Relaxed structures: R-3m CuAlO2(01-12) on Fm-3m NiO(100)

1 cell of CuAlO2(01-12) on 1 of NiO(100), with [2-1-10] along [011]; the film is strained by +3.6% and −0.3% in the plane and −0.8% along its normal. The learned potential PET-MAD placed the film on the substrate, for up to three pairs of terminations. DFT then relaxed up to 6 Å on each side of the interface, with the rest of the substrate held and the rest of the film rigid, and the same atoms of each slab alone.

The interface (8 Al, 8 Cu, 18 Ni and 34 O atoms), relaxed in r2SCAN+rVV10:
68
Lattice="2.9364 0 0 0 5.8625 0 0 0 50.4" pbc="T T F"
O 1.466 1.442 7.283
Ni 2.934 2.907 7.297
O 1.465 4.373 7.283
Ni 2.934 5.839 7.295
Ni 1.465 1.441 9.393
O 2.933 2.906 9.415
Ni 1.466 4.372 9.393
O 2.934 5.838 9.412
O 1.467 1.441 11.515
Ni 2.935 2.906 11.497
O 1.467 4.372 11.515
Ni 2.935 5.838 11.496
Ni 1.468 1.44 13.606
O 0 2.906 13.606
Ni 1.468 4.371 13.606
O 0 5.837 13.606
O 1.468 1.445 15.681
Ni 0 2.911 15.681
O 1.468 4.376 15.681
Ni 0 5.842 15.681
Ni 1.468 1.45 17.755
O 0 2.916 17.755
Ni 1.468 4.382 17.755
O 0 5.847 17.755
Ni 0.001 0.002 19.838
O 1.47 1.464 19.844
Ni 0.001 2.922 19.842
O 1.47 4.39 19.83
O 0.002 0.049 21.913
Ni 1.471 1.485 21.943
O 0.002 2.905 21.934
Ni 1.471 4.405 21.891
O 1.471 4.433 23.855
Ni 0.003 0.011 23.979
Ni 0.003 3.045 24.039
O 1.471 1.602 24.281
O 0.003 0.094 25.928
Al 1.471 1.216 26.211
Cu 0.003 4.214 26.438
O 0.003 2.411 26.692
O 1.471 0.89 28.104
Al 0.003 2.009 28.576
Cu 1.472 4.972 28.625
O 1.472 3.176 29.081
O 0.003 1.585 30.414
Al 1.471 2.727 30.917
Cu 0.004 5.658 30.916
O 0.005 3.876 31.435
O 1.471 2.259 32.739
Cu 1.472 0.476 33.256
Al 0.003 3.408 33.257
O 1.473 4.557 33.775
O 0.003 2.94 35.079
Cu 0.004 1.157 35.596
Al 1.471 4.089 35.597
O 0.005 5.238 36.115
O 1.471 3.621 37.419
Cu 1.472 1.838 37.936
Al 0.003 4.77 37.937
O 1.472 0.046 38.444
O 0.002 4.323 39.775
Cu 0.004 2.542 40.245
Al 1.47 5.455 40.285
O 0.003 0.754 40.721
O 1.47 5.078 42.186
Al 0.003 0.521 42.542
Cu 1.471 3.256 42.609
O 1.471 1.469 43.097

The strained slab of R-3m CuAlO2(01-12) alone (8 Al, 8 Cu and 16 O atoms), relaxed in r2SCAN+rVV10:
32
Lattice="2.9364 0 0 0 5.8625 0 0 0 30.72" pbc="T T F"
O 0.003 0.234 6.695
Cu 0.004 4.314 7.202
Al 1.472 1.177 7.253
O 0.004 2.487 7.603
O 1.472 0.945 9.065
Al 0.004 2.108 9.501
Cu 1.472 5.02 9.548
O 1.472 3.236 10.009
O 0.004 1.647 11.338
Al 1.472 2.786 11.849
Cu 0.004 5.717 11.848
O 0.005 3.935 12.367
O 1.471 2.318 13.671
Cu 1.472 0.535 14.188
Al 0.004 3.467 14.189
O 1.473 4.616 14.707
O 0.003 2.999 16.011
Cu 0.004 1.216 16.528
Al 1.472 4.148 16.529
O 0.005 5.297 17.047
O 1.471 3.68 18.351
Cu 1.472 1.897 18.868
Al 0.004 4.829 18.869
O 1.473 0.105 19.376
O 0.003 4.382 20.707
Cu 0.005 2.601 21.177
Al 1.47 5.514 21.217
O 0.003 0.813 21.653
O 1.471 5.137 23.118
Al 0.003 0.581 23.474
Cu 1.472 3.315 23.541
O 1.472 1.528 24.029
